Monoclinic Cd3Al2GaBi3Te3 from first principles

Cd3Al2GaBi3Te3 was modelled from CdAlBiTe (R3m; itself a constructed crystal) by replacing 33.3% of the Al by Ga in an ordered pattern.

The geometry is from r2SCAN (our DFT code, 500 eV cutoff) under symmetry constraints. Values from the hybrid HSE06 (our DFT code) and PBEsol (our DFT code) follow a separate relaxation.

Computing times, on virtual CPUs of a shared AMD EPYC server
Method | k-points | One run
r2SCAN (our DFT code) | 5×5×4 | 3.5 min on 2 CPUs
PBEsol (our DFT code) | 5×5×4 | 4.6 min on 1 CPU
r2SCAN+SOC (our DFT code) | 5×5×4 | 6.3 min on 6 CPUs
TM (VASP) | 5×5×4 | not given
HSE06 (our DFT code) | 5×5×4 | 2.6 min on 8 CPUs
HISS (our DFT code) | 5×5×4 | 2.7 min on 8 CPUs
One run is the wall time to compute the 12-atom cell from scratch, at fixed geometry with those k-points, plus any analysis of its bands, orbitals and charges, which differs between methods.

Spin-orbit coupling is left out of the properties listed below, though the crystal holds Bi and Te.

Property | r2SCAN | HSE06 | PBEsol
Band gap (eV) | 0.00 | 0.19 | 0.00
Formation energy (eV/atom) | −0.278 | −0.306 | −0.142
Volume per atom (Å³) | 33.59 | 33.55 | 32.94
Bulk modulus (GPa) | 41 | n/a | 42
Shear modulus (GPa) | 19 | n/a | 18
Debye temperature from elasticity (K) | 185 | n/a | 178

It has no band gap in r2SCAN. The hybrid HISS in our DFT code disagrees on the band gap, giving 0.55 eV.

At 0 K, PBEsol finds no imaginary vibration at the zone centre.

The crystal is monoclinic (Cm). Its primitive cell in POSCAR format:
Cd3Al2GaBi3Te3
1.0
0.0003 7.8696 0.0004
6.8158 3.9351 0.0008
-2.2726 -1.3121 -7.5164
Ga Al Cd Te Bi
1 2 3 3 3
Direct
0.3333 0.8308 0.4922
0.6665 0.1672 0.5015
0.0001 0.5004 0.5015
0.0024 0.0005 0.0009
0.3333 0.3308 0.0007
0.6643 0.6695 0.0009
0.3333 0.95 0.8507
0.6665 0.2853 0.8554
0.0001 0.6185 0.8554
0.6675 0.7941 0.3823
0.9992 0.1283 0.3823
0.3333 0.4599 0.3822